Relaxed structures from a DFT study of Li on Zn's site next to W on In's site in InGaZnO4 (P2/m)

They can include metastable forms and reference structures, such as a clean host or a free molecule. Learned potentials proposed many of the starting structures, and made any amorphous part.

A periodic cell (Ga24In23LiO96WZn23, charge +2), relaxed in HSE06:
168
Lattice="-9.4983 3.2922 -8.6329 -2.0037 -9.8765 8.6329 -7.7547 6.5843 8.6329" pbc="T T T"
O -11.441 4.955 -5.451
O -8.557 3.318 -5.322
In -10.438 -0.006 -4.329
In -7.615 1.641 -4.339
In -10.445 3.309 -4.288
O -12.406 3.222 -3.435
O -6.604 0.008 -3.334
O -9.562 -1.651 -3.213
O -9.5 1.636 -3.178
Zn -12.498 0.033 -1.481
Zn -6.684 0.006 -1.367
Zn -12.468 3.251 -1.437
Ga -9.589 -1.633 -1.277
Zn -6.696 3.285 -1.329
Zn -12.448 6.577 -1.292
Ga -9.557 1.633 -1.238
Ga -3.806 1.641 -1.239
Ga -9.563 4.931 -1.218
Ga -15.308 8.239 -1.22
O -10.532 -0.003 -1.115
O -10.489 3.283 -1.08
O -10.47 -3.282 -1.029
O -7.745 -1.607 -0.962
O -4.693 -0.052 -0.974
O -13.508 1.633 -1.017
O -13.449 4.902 -0.952
O -7.696 1.632 -0.916
O -6.78 -3.274 0.933
O -9.557 1.623 0.888
O -3.809 1.638 0.927
O -15.299 4.91 0.881
O -9.543 4.921 0.918
O -15.302 8.235 0.923
O -9.526 -4.916 0.976
O -12.556 -3.245 1.01
O -9.541 -1.622 0.966
O -12.575 -0.029 1.018
O -1.024 0.032 0.992
O -12.554 3.251 1.036
O -6.786 3.282 1.041
O -12.556 6.577 1.041
Li -4.797 -3.269 1.119
Ga -7.69 -1.68 1.124
O -6.811 -0.028 1.117
Ga -7.676 -4.878 1.185
Ga -1.911 -1.644 1.201
Ga -7.712 1.634 1.237
Ga -13.45 4.91 1.205
Zn -10.555 -6.567 1.318
Zn -10.557 -3.277 1.32
Zn -10.593 0 1.332
Zn -4.817 -0.043 1.283
Ga -13.446 1.625 1.28
Zn -10.579 3.273 1.291
Zn -16.301 6.574 1.311
Ga -13.438 -1.64 1.392
O -3.739 -1.668 1.521
O -7.623 -4.73 3.236
O -7.611 -1.887 3.235
O -1.653 -1.636 3.155
O -13.459 1.616 3.207
O -7.737 1.656 3.194
O -13.456 4.921 3.155
O -7.691 4.933 3.191
O -13.45 8.26 3.165
O -10.595 -3.28 3.34
O -5.185 -3.323 3.335
O -13.45 -1.645 3.269
O -10.624 0.002 3.329
O -16.334 3.28 3.325
O -10.604 3.285 3.282
O -4.856 3.287 3.338
O -16.299 6.556 3.298
O -10.584 6.62 3.274
O -4.956 -0.001 3.36
In -3.694 -1.621 3.789
In -9.614 4.941 4.249
In -12.505 6.595 4.211
In -6.774 -6.596 4.309
In -3.805 -4.959 4.303
In -9.634 -4.93 4.317
W -6.723 -3.251 4.316
In -9.681 -1.647 4.339
In -6.788 0.057 4.325
In -15.38 1.639 4.348
In -3.879 1.638 4.337
In -9.655 1.663 4.336
In -12.511 3.278 4.272
In -6.763 3.302 4.346
In -15.352 4.927 4.327
In -12.517 -3.301 4.36
In -15.397 -1.653 4.369
In -12.504 0.015 4.401
O -3.005 -3.2 5.087
O -8.636 -6.559 5.294
O -2.882 -6.595 5.307
O -8.524 -3.305 5.288
O -14.419 -0.004 5.342
O -8.645 -0.049 5.278
O -14.382 3.294 5.342
O -8.675 3.31 5.334
O -11.552 4.962 5.334
O -5.822 -8.236 5.438
O -6.086 -4.707 5.398
O -14.414 -3.31 5.352
O -6.134 -1.924 5.449
O -17.315 1.648 5.438
O -11.536 -4.922 5.457
O -11.556 -1.656 5.471
O -5.818 1.642 5.452
O -11.561 1.677 5.468
Ga -11.569 4.94 7.188
Zn -2.959 -6.56 7.316
Zn -8.712 -3.303 7.334
Zn -14.446 0.011 7.32
Zn -8.698 -0.017 7.311
Zn -14.424 3.304 7.349
Zn -8.702 3.3 7.332
Zn -8.707 6.592 7.336
O -4.01 -4.906 7.382
Ga -11.568 -1.628 7.428
Ga -5.806 1.637 7.403
Ga -17.318 1.655 7.377
O -6.714 -6.576 7.538
Ga -5.832 -4.927 7.491
Ga -5.848 -1.678 7.538
O -6.716 -0.032 7.51
Ga -11.555 1.679 7.46
O -12.466 -3.289 7.617
O -18.221 0.015 7.596
O -12.478 0.02 7.576
O -6.71 3.294 7.577
O -12.426 3.367 7.62
O -3.976 -8.209 7.696
O -9.714 -4.948 7.682
O -6.762 -3.311 7.711
O -9.716 -1.66 7.678
O -15.459 -1.633 7.73
O -15.481 1.643 7.689
O -9.696 1.629 7.668
O -9.813 4.95 7.774
O -11.533 1.666 9.545
O -5.74 -4.968 9.551
O -11.554 -1.603 9.566
O -5.791 -1.645 9.573
O -8.769 3.278 9.619
O -8.817 -3.298 9.686
O -14.55 0.043 9.742
O -8.784 -0.012 9.669
Ga -15.457 -1.628 9.843
Ga -9.709 1.647 9.846
Ga -3.958 -8.216 9.869
Ga -9.705 -4.951 9.881
Zn -12.563 -3.28 9.915
Ga -9.713 -1.644 9.894
Zn -6.82 -6.605 9.997
Zn -6.832 -3.314 9.986
Zn -6.824 0.007 9.993
Zn -12.562 0.07 9.968
O -9.718 -1.653 11.832
O -9.687 1.647 11.803
O -6.855 -3.306 11.955
O -12.633 0.083 12.013
In -8.742 -0.014 12.925
In -8.763 -3.294 12.966
In -11.632 -1.654 12.977
O -10.674 -3.315 13.972
O -7.815 -4.932 14.095

A periodic cell (Ga24In23LiO96WZn23, charge +1, net moment 1 μB), relaxed in HSE06:
168
Lattice="-9.4983 3.2922 -8.6329 -2.0037 -9.8765 8.6329 -7.7547 6.5843 8.6329" pbc="T T T"
O -11.458 4.943 -5.436
O -8.597 3.294 -5.318
In -10.507 -0.001 -4.375
In -7.624 1.64 -4.338
In -10.503 3.287 -4.327
O -6.639 0 -3.31
O -12.399 3.296 -3.306
O -9.555 -1.632 -3.19
O -9.547 1.638 -3.21
Zn -12.441 0.004 -1.328
Zn -6.692 0.015 -1.319
Ga -9.552 1.648 -1.284
Ga -3.789 1.616 -1.252
Zn -12.445 3.295 -1.325
Zn -6.688 3.288 -1.35
Ga -9.549 4.934 -1.255
Zn -12.445 6.585 -1.332
Ga -9.547 -1.638 -1.246
Ga -15.324 8.203 -1.23
O -4.706 -0.024 -1.102
O -10.454 -3.286 -1.043
O -10.454 0.014 -1.015
O -10.461 3.282 -1.044
O -7.705 -1.625 -0.918
O -13.461 1.652 -0.912
O -7.721 1.662 -0.902
O -13.458 4.941 -0.907
O -9.541 -4.945 0.914
O -9.539 -1.648 0.938
O -3.825 -1.644 0.947
O -3.79 1.626 0.912
O -9.555 4.932 0.892
O -15.289 8.241 0.939
O -12.548 -3.302 1.027
O -6.789 -3.279 1.038
O -12.549 -0.005 1.047
O -9.551 1.664 1.007
O -15.28 4.928 0.965
O -6.801 0.034 1.085
O -1.029 0.014 1.062
O -12.53 3.291 1.084
O -6.802 3.311 1.12
O -12.521 6.586 1.085
Ga -7.698 -4.931 1.234
Ga -13.455 -1.652 1.231
Ga -1.949 -1.657 1.212
Ga -13.454 1.642 1.238
Ga -13.442 4.939 1.246
Zn -10.559 -6.583 1.333
Zn -10.561 -3.296 1.312
Ga -7.701 -1.631 1.252
Zn -10.567 -0.003 1.297
Ga -7.718 1.67 1.267
Zn -10.565 3.303 1.312
Zn -16.326 6.582 1.281
Zn -4.82 -3.292 1.36
Zn -4.821 0.001 1.36
O -7.698 -4.934 3.183
O -13.454 -1.654 3.181
O -7.697 -1.631 3.204
O -1.967 -1.63 3.184
O -13.445 1.649 3.195
O -13.412 4.945 3.223
O -13.423 8.22 3.185
O -10.606 -3.297 3.303
O -4.859 -3.294 3.337
O -10.613 -0.001 3.298
O -4.87 0.009 3.34
O -7.74 1.714 3.271
O -16.354 3.286 3.325
O -4.852 3.292 3.307
O -7.874 4.969 3.25
O -10.477 6.362 3.348
O -16.338 6.581 3.3
O -10.562 3.435 3.357
In -6.751 -6.581 4.3
In -9.627 -4.94 4.307
In -3.871 -4.94 4.324
In -12.502 -3.298 4.311
In -6.754 -3.293 4.329
In -9.628 -1.651 4.301
In -15.368 -1.647 4.307
In -3.875 -1.646 4.328
In -12.51 -0.011 4.304
In -15.381 1.647 4.324
In -9.653 1.616 4.304
In -3.875 1.645 4.329
In -12.522 3.28 4.325
In -6.721 3.294 4.336
In -15.39 4.944 4.32
In -12.514 6.581 4.308
In -6.756 -0.003 4.36
W -9.612 4.91 4.391
O -8.644 -6.596 5.305
O -2.901 -6.599 5.335
O -14.404 -3.288 5.319
O -8.658 -3.293 5.317
O -2.889 -3.292 5.322
O -14.402 0 5.318
O -8.67 0.014 5.33
O -14.401 3.305 5.326
O -8.783 3.522 5.288
O -5.77 -8.289 5.39
O -5.808 -4.954 5.444
O -11.553 -4.942 5.441
O -11.55 -1.646 5.428
O -17.317 1.643 5.443
O -11.521 1.662 5.408
O -11.359 4.927 5.415
O -5.807 -1.65 5.462
O -5.817 1.661 5.453
Zn -2.94 -6.589 7.328
Zn -8.698 -3.29 7.299
Zn -14.44 0.001 7.314
Zn -8.707 0.026 7.333
Zn -14.438 3.307 7.326
Ga -5.809 -4.951 7.39
Ga -11.552 -1.639 7.366
Ga -5.812 -1.644 7.409
Ga -17.306 1.643 7.399
Ga -11.521 1.659 7.395
Ga -5.82 1.667 7.417
Zn -8.698 6.535 7.374
O -18.221 -0.008 7.55
O -12.449 3.305 7.519
Li -8.701 3.298 7.517
Ga -11.511 4.929 7.46
O -6.713 -6.617 7.567
O -12.462 -3.284 7.587
O -6.725 -3.3 7.602
O -12.45 0.007 7.572
O -6.719 0.006 7.599
O -6.718 3.289 7.597
O -3.955 -8.252 7.662
O -9.703 -4.946 7.711
O -3.965 -4.937 7.701
O -15.47 -1.65 7.701
O -9.719 -1.656 7.727
O -9.709 1.648 7.735
O -15.459 1.653 7.696
O -9.705 4.93 7.789
O -5.803 -4.956 9.551
O -11.561 -1.655 9.612
O -5.8 -1.653 9.57
O -11.571 1.662 9.567
O -8.813 -3.31 9.739
O -14.541 0.005 9.669
O -8.803 -0.025 9.718
O -8.795 3.282 9.748
Ga -9.709 1.647 9.832
Ga -3.953 -8.236 9.891
Zn -6.811 -6.601 9.948
Ga -9.733 -4.936 9.864
Zn -12.559 -3.306 9.916
Zn -6.817 -3.304 9.947
Ga -9.718 -1.656 9.89
Ga -15.451 -1.641 9.862
Zn -12.564 0.011 9.95
Zn -6.821 -0.003 9.964
O -9.723 1.625 11.823
O -6.858 -3.3 11.944
O -9.735 -1.679 11.87
O -12.603 -0.022 11.948
In -8.738 -3.282 12.962
In -11.62 -1.634 12.96
In -8.758 0.013 12.954
O -10.723 -3.433 13.943
O -7.835 -4.95 14.051

A periodic cell (Ga24In23LiO96WZn23, net moment 2 μB), relaxed in HSE06:
168
Lattice="-9.4983 3.2922 -8.6329 -2.0037 -9.8765 8.6329 -7.7547 6.5843 8.6329" pbc="T T T"
O -11.455 4.947 -5.441
O -8.598 3.3 -5.321
In -10.51 -0.002 -4.396
In -7.629 1.642 -4.336
In -10.506 3.288 -4.333
O -6.654 -0.001 -3.311
O -12.401 3.294 -3.312
O -9.563 -1.637 -3.205
O -9.556 1.638 -3.212
Ga -9.555 -1.639 -1.263
Zn -12.439 0.002 -1.342
Zn -6.693 0.007 -1.32
Ga -9.553 1.648 -1.278
Zn -12.444 3.295 -1.329
Zn -6.692 3.289 -1.334
Ga -9.546 4.94 -1.251
Zn -12.443 6.584 -1.324
Ga -3.792 1.627 -1.249
Ga -15.314 8.208 -1.236
O -4.708 -0.017 -1.084
O -10.458 -3.287 -1.048
O -10.459 0.009 -1.029
O -10.459 3.29 -1.049
O -7.717 -1.636 -0.927
O -13.456 1.647 -0.922
O -7.72 1.654 -0.921
O -13.457 4.938 -0.914
O -9.545 -4.94 0.918
O -9.546 -1.642 0.941
O -3.824 -1.648 0.945
O -3.789 1.635 0.915
O -15.287 4.927 0.948
O -9.543 4.941 0.906
O -15.288 8.244 0.938
O -12.546 -3.3 1.029
O -6.797 -3.286 1.036
O -9.55 1.664 0.968
O -12.542 -0.004 1.051
O -6.798 0.017 1.055
O -1.034 0.007 1.057
O -12.529 3.29 1.067
O -6.799 3.299 1.079
O -12.528 6.583 1.069
Ga -7.703 -4.935 1.238
Ga -1.955 -1.662 1.186
Ga -13.451 -1.65 1.237
Ga -7.706 -1.637 1.245
Ga -13.447 1.644 1.241
Ga -13.449 4.937 1.247
Zn -10.565 -6.584 1.325
Zn -10.562 -3.291 1.316
Zn -4.82 -3.29 1.338
Zn -10.561 0.006 1.317
Zn -4.816 -0.004 1.336
Ga -7.714 1.656 1.267
Zn -10.559 3.305 1.314
Zn -16.334 6.586 1.257
O -7.702 -4.935 3.186
O -13.446 -1.647 3.186
O -7.698 -1.638 3.195
O -1.969 -1.626 3.177
O -13.442 1.654 3.195
O -7.725 1.663 3.23
O -13.451 4.936 3.202
O -7.787 4.934 3.239
O -13.436 8.225 3.189
O -10.603 -3.287 3.307
O -4.863 -3.299 3.323
O -10.595 0.031 3.314
O -4.863 0.007 3.322
O -16.361 3.281 3.314
O -4.857 3.292 3.314
O -10.581 3.437 3.34
O -16.341 6.585 3.289
O -10.568 6.446 3.353
In -6.754 -6.585 4.309
In -9.628 -4.937 4.314
In -3.874 -4.948 4.311
In -12.5 -3.293 4.316
In -6.754 -3.293 4.323
In -15.368 -1.647 4.312
In -9.625 -1.637 4.305
In -3.874 -1.648 4.308
In -12.497 0.004 4.308
In -6.752 -0.002 4.338
In -15.38 1.647 4.319
In -3.878 1.646 4.323
In -12.521 3.297 4.331
In -15.395 4.943 4.304
W -9.613 4.915 4.345
In -12.519 6.578 4.322
In -9.62 1.659 4.351
In -6.74 3.291 4.359
O -8.65 -6.592 5.312
O -2.908 -6.611 5.326
O -14.4 -3.29 5.321
O -8.655 -3.287 5.317
O -2.893 -3.298 5.307
O -14.395 0.005 5.316
O -8.655 0.008 5.335
O -14.414 3.302 5.324
O -8.695 3.435 5.285
O -5.782 -8.252 5.419
O -11.555 -4.94 5.437
O -5.806 -4.949 5.441
O -11.548 -1.64 5.431
O -17.319 1.642 5.437
O -11.527 1.666 5.421
O -11.455 4.938 5.406
O -5.802 -1.65 5.45
O -5.804 1.645 5.452
Zn -2.944 -6.594 7.318
Zn -8.697 -3.291 7.303
Zn -14.441 0 7.31
Zn -8.704 0.028 7.333
Zn -14.445 3.3 7.319
Li -8.705 3.304 7.333
Zn -8.705 6.526 7.339
Ga -5.806 -4.948 7.387
Ga -11.553 -1.641 7.376
Ga -5.805 -1.643 7.396
Ga -17.312 1.641 7.39
Ga -11.526 1.659 7.395
Ga -5.817 1.666 7.41
Ga -11.52 4.928 7.396
O -12.461 3.3 7.541
O -6.713 -6.603 7.578
O -12.462 -3.287 7.58
O -6.718 -3.297 7.597
O -18.225 -0.006 7.561
O -12.455 0.005 7.575
O -6.714 0.001 7.598
O -6.708 3.293 7.597
O -3.953 -8.255 7.672
O -9.705 -4.941 7.7
O -3.961 -4.937 7.699
O -9.717 -1.653 7.721
O -15.462 -1.647 7.71
O -15.467 1.647 7.694
O -9.71 1.651 7.732
O -9.716 4.924 7.766
O -5.796 -4.952 9.557
O -11.56 -1.656 9.592
O -5.791 -1.653 9.567
O -11.57 1.655 9.565
O -8.804 -3.308 9.717
O -14.544 0.005 9.674
O -8.8 -0.023 9.703
Ga -9.706 1.652 9.814
O -8.8 3.285 9.77
Ga -3.952 -8.239 9.882
Ga -9.719 -4.942 9.895
Zn -6.812 -3.3 9.946
Ga -9.715 -1.656 9.883
Ga -15.453 -1.644 9.868
Zn -6.814 -6.596 9.958
Zn -12.562 -3.304 9.958
Zn -12.565 0.007 9.95
Zn -6.819 -0.005 9.954
O -9.727 1.616 11.814
O -6.85 -3.296 11.939
O -9.735 -1.679 11.851
O -12.61 -0.023 11.944
In -8.766 0.002 12.941
In -8.738 -3.298 12.953
In -11.636 -1.656 12.952
O -10.695 -3.429 13.928
O -7.792 -4.932 14.068

A periodic cell (Ga24In23LiO96WZn23, charge +2), relaxed in DD-r2SCAN (24.7% exact exchange):
168
Lattice="-9.4467 3.2725 -8.5453 -1.9887 -9.8174 8.5453 -7.7065 6.545 8.5453" pbc="T T T"
O -11.375 4.925 -5.399
O -8.51 3.299 -5.27
In -10.382 -0.004 -4.278
In -7.571 1.633 -4.294
In -10.387 3.291 -4.242
O -12.339 3.204 -3.394
O -6.565 0.011 -3.296
O -9.508 -1.639 -3.173
O -9.445 1.629 -3.141
Zn -12.419 0.036 -1.45
Zn -12.394 3.237 -1.41
Ga -9.531 -1.621 -1.254
Zn -6.639 0.009 -1.343
Zn -6.653 3.269 -1.306
Zn -12.374 6.545 -1.278
Ga -9.499 1.627 -1.218
Ga -3.784 1.631 -1.218
Ga -9.509 4.908 -1.203
Ga -15.22 8.194 -1.206
O -10.466 -0.001 -1.095
O -10.426 3.268 -1.068
O -10.405 -3.261 -1.009
O -7.696 -1.597 -0.955
O -4.664 -0.051 -0.959
O -13.432 1.628 -1
O -7.649 1.625 -0.909
O -13.371 4.881 -0.946
O -6.738 -3.252 0.927
O -9.496 1.619 0.88
O -3.783 1.632 0.918
O -15.209 4.884 0.87
O -9.484 4.897 0.908
O -15.21 8.188 0.917
O -9.463 -4.886 0.973
O -12.478 -3.228 1
O -9.479 -1.609 0.958
O -12.498 -0.02 0.998
O -1.017 0.032 0.982
O -12.48 3.239 1.015
O -6.745 3.268 1.023
O -12.483 6.543 1.03
Li -4.768 -3.248 1.113
Ga -7.639 -1.664 1.105
O -6.77 -0.023 1.1
Ga -7.625 -4.849 1.162
Ga -1.896 -1.633 1.189
Ga -13.369 1.621 1.246
Ga -7.662 1.629 1.221
Ga -13.37 4.886 1.186
Zn -10.494 -6.527 1.299
Zn -10.494 -3.256 1.3
Ga -13.359 -1.626 1.341
Zn -10.531 0.006 1.305
Zn -4.788 -0.039 1.267
Zn -10.518 3.259 1.267
Zn -16.207 6.537 1.293
O -3.714 -1.655 1.501
O -1.644 -1.625 3.125
O -13.379 4.894 3.117
O -13.37 8.215 3.134
O -7.569 -4.699 3.205
O -7.559 -1.866 3.197
O -13.369 -1.63 3.216
O -13.38 1.612 3.162
O -7.687 1.65 3.161
O -10.54 3.268 3.242
O -7.643 4.909 3.153
O -10.519 6.583 3.236
O -10.523 -3.257 3.304
O -5.145 -3.305 3.292
O -10.558 0.006 3.287
O -4.925 0.006 3.322
O -16.241 3.267 3.287
O -4.826 3.271 3.297
O -16.206 6.519 3.264
In -3.676 -1.609 3.759
In -12.437 3.261 4.224
In -9.557 4.915 4.202
In -12.43 6.556 4.166
In -6.726 -6.558 4.275
In -9.578 -4.9 4.276
In -3.793 -4.924 4.264
In -12.443 -3.275 4.304
W -6.684 -3.227 4.259
In -15.303 -1.638 4.314
In -9.625 -1.63 4.297
In -12.433 0.019 4.341
In -6.741 0.063 4.291
In -15.289 1.634 4.297
In -3.854 1.633 4.291
In -9.596 1.656 4.292
In -6.721 3.288 4.3
In -15.262 4.901 4.285
O -2.987 -3.177 5.051
O -8.582 -6.513 5.244
O -8.457 -3.284 5.237
O -8.593 -0.046 5.228
O -2.867 -6.548 5.262
O -6.01 -4.684 5.345
O -14.326 -3.283 5.294
O -14.333 0 5.285
O -14.296 3.276 5.288
O -8.622 3.295 5.281
O -11.482 4.934 5.28
O -5.785 -8.191 5.388
O -11.469 -4.885 5.402
O -6.075 -1.9 5.386
O -11.49 -1.642 5.412
O -17.213 1.643 5.385
O -5.779 1.642 5.399
O -11.493 1.669 5.41
Ga -11.499 4.913 7.122
Zn -14.356 0.014 7.247
Zn -8.644 -0.009 7.245
Zn -2.933 -6.521 7.253
Zn -8.656 -3.277 7.271
Ga -17.214 1.647 7.306
Ga -5.771 1.634 7.332
Zn -14.331 3.286 7.275
Zn -8.647 3.286 7.263
Zn -8.651 6.552 7.268
Ga -5.795 -4.893 7.402
O -3.976 -4.874 7.357
Ga -5.813 -1.663 7.447
Ga -11.5 -1.613 7.352
O -6.672 -0.026 7.428
Ga -11.489 1.673 7.384
O -6.668 -6.535 7.458
O -12.391 -3.263 7.54
O -18.11 0.018 7.524
O -12.403 0.024 7.502
O -12.35 3.348 7.54
O -6.669 3.28 7.502
O -3.948 -8.16 7.617
O -9.656 -4.913 7.598
O -6.717 -3.287 7.623
O -15.366 -1.618 7.649
O -9.659 -1.645 7.591
O -15.387 1.636 7.61
O -9.64 1.626 7.586
O -9.753 4.923 7.695
O -5.71 -4.933 9.453
O -11.481 -1.59 9.467
O -5.758 -1.63 9.472
O -11.462 1.658 9.452
O -8.714 3.26 9.521
O -8.762 -3.271 9.578
O -14.461 0.044 9.64
O -8.731 -0.006 9.564
Ga -15.362 -1.615 9.741
Ga -9.649 1.642 9.745
Ga -3.927 -8.166 9.762
Ga -9.642 -4.916 9.773
Zn -12.487 -3.256 9.806
Ga -9.651 -1.629 9.787
Zn -6.776 -6.559 9.883
Zn -6.788 -3.289 9.873
Zn -6.782 0.01 9.881
Zn -12.486 0.07 9.862
O -9.656 -1.638 11.71
O -9.631 1.642 11.686
O -6.813 -3.28 11.827
O -12.554 0.076 11.886
In -8.706 -3.27 12.834
In -11.558 -1.641 12.846
In -8.689 -0.008 12.796
O -10.605 -3.293 13.832
O -7.762 -4.897 13.952

A periodic cell (Ga24In23LiO96WZn23, charge +1, net moment 1 μB), relaxed in DD-r2SCAN (24.7% exact exchange):
168
Lattice="-9.4467 3.2725 -8.5453 -1.9887 -9.8174 8.5453 -7.7065 6.545 8.5453" pbc="T T T"
O -11.394 4.913 -5.383
O -8.55 3.275 -5.266
In -10.448 -0.001 -4.332
In -7.583 1.631 -4.291
In -10.445 3.268 -4.281
O -6.604 0 -3.271
O -12.329 3.276 -3.267
O -9.503 -1.622 -3.156
O -9.495 1.628 -3.171
Zn -12.368 0.004 -1.306
Zn -6.653 0.016 -1.294
Ga -9.5 1.638 -1.259
Zn -12.373 3.275 -1.301
Zn -6.649 3.269 -1.323
Zn -12.373 6.544 -1.308
Ga -9.496 -1.628 -1.228
Ga -3.77 1.607 -1.233
Ga -9.498 4.905 -1.235
Ga -15.238 8.155 -1.212
O -4.68 -0.024 -1.084
O -10.395 -3.266 -1.029
O -10.395 0.013 -1
O -10.402 3.263 -1.027
O -7.664 -1.615 -0.908
O -13.385 1.642 -0.902
O -7.679 1.653 -0.892
O -13.384 4.911 -0.897
O -9.485 -4.915 0.908
O -9.484 -1.639 0.932
O -3.799 -1.635 0.938
O -3.766 1.616 0.904
O -9.498 4.903 0.891
O -15.2 8.191 0.93
O -12.476 -3.282 1.015
O -6.75 -3.26 1.025
O -12.477 -0.005 1.036
O -1.024 0.012 1.047
O -9.495 1.653 0.995
O -15.191 4.899 0.956
O -6.761 0.032 1.069
O -12.459 3.271 1.071
O -6.763 3.291 1.104
O -12.449 6.547 1.072
Ga -7.652 -4.902 1.217
Ga -13.376 -1.642 1.215
Ga -7.655 -1.622 1.234
Ga -1.935 -1.648 1.196
Ga -13.374 1.632 1.222
Ga -13.364 4.909 1.23
Zn -10.5 -6.544 1.312
Zn -10.502 -3.276 1.293
Zn -4.793 -3.272 1.335
Zn -10.508 -0.004 1.28
Zn -4.794 0 1.336
Ga -7.671 1.658 1.252
Zn -10.506 3.282 1.292
Zn -16.235 6.544 1.259
O -7.653 -4.905 3.149
O -13.375 -1.644 3.149
O -7.651 -1.623 3.168
O -1.955 -1.619 3.15
O -13.366 1.639 3.162
O -7.693 1.7 3.233
O -13.333 4.914 3.188
O -7.821 4.937 3.216
O -13.345 8.171 3.152
O -10.544 -3.277 3.267
O -4.831 -3.275 3.299
O -10.55 0 3.265
O -4.84 0.008 3.301
O -16.259 3.266 3.287
O -4.825 3.272 3.273
O -10.501 3.41 3.321
O -10.419 6.331 3.314
O -16.243 6.543 3.263
In -6.711 -6.542 4.259
In -9.57 -4.911 4.265
In -3.848 -4.911 4.281
In -12.428 -3.278 4.269
In -6.714 -3.273 4.285
In -15.278 -1.638 4.266
In -9.571 -1.642 4.259
In -3.852 -1.637 4.284
In -12.436 -0.011 4.264
In -6.715 -0.004 4.313
In -15.291 1.638 4.281
In -9.593 1.606 4.268
In -3.851 1.634 4.286
In -12.45 3.26 4.283
In -6.682 3.271 4.297
In -15.301 4.915 4.275
W -9.555 4.88 4.346
In -12.442 6.543 4.268
O -8.728 3.489 5.238
O -5.737 -8.237 5.342
O -8.594 -6.556 5.258
O -2.883 -6.56 5.285
O -14.32 -3.269 5.27
O -8.606 -3.274 5.268
O -2.87 -3.273 5.271
O -14.318 0 5.27
O -8.616 0.01 5.281
O -14.319 3.286 5.277
O -11.485 -4.912 5.39
O -5.773 -4.924 5.393
O -11.482 -1.637 5.379
O -5.772 -1.641 5.41
O -17.216 1.635 5.391
O -5.781 1.648 5.402
O -11.457 1.653 5.359
O -11.303 4.899 5.363
Zn -8.644 -3.27 7.235
Zn -14.353 0 7.25
Zn -2.919 -6.549 7.262
Ga -5.775 -4.921 7.322
Ga -11.485 -1.63 7.301
Ga -5.777 -1.635 7.34
Zn -8.652 0.024 7.268
Ga -17.205 1.635 7.33
Ga -11.455 1.65 7.326
Ga -5.786 1.655 7.348
Zn -14.352 3.287 7.261
Zn -8.642 6.498 7.305
O -12.377 3.285 7.449
Li -8.649 3.278 7.422
Ga -11.445 4.899 7.386
O -6.672 -6.577 7.496
O -12.388 -3.266 7.516
O -6.683 -3.281 7.53
O -18.113 -0.006 7.478
O -12.376 0.007 7.502
O -6.676 0.004 7.528
O -6.678 3.269 7.52
O -3.931 -8.202 7.585
O -9.647 -4.915 7.635
O -3.941 -4.907 7.623
O -15.38 -1.641 7.623
O -15.369 1.643 7.618
O -9.662 -1.646 7.651
O -9.651 1.639 7.651
O -9.647 4.901 7.701
O -5.764 -4.927 9.458
O -11.49 -1.646 9.515
O -5.762 -1.644 9.476
O -11.497 1.652 9.468
O -8.758 -3.29 9.638
O -14.455 0.004 9.568
O -8.749 -0.023 9.614
Ga -9.646 1.639 9.728
O -8.742 3.264 9.652
Ga -3.925 -8.188 9.784
Zn -6.77 -6.563 9.841
Ga -9.67 -4.908 9.759
Zn -12.485 -3.286 9.812
Zn -6.776 -3.284 9.84
Ga -15.358 -1.632 9.758
Ga -9.656 -1.646 9.785
Zn -12.49 0.012 9.841
Zn -6.78 -0.003 9.854
O -9.673 -1.669 11.746
O -9.664 1.614 11.7
O -6.814 -3.281 11.821
O -12.527 -0.021 11.823
In -8.681 -3.262 12.831
In -11.549 -1.623 12.829
In -8.703 0.013 12.821
O -10.654 -3.407 13.804
O -7.785 -4.918 13.913
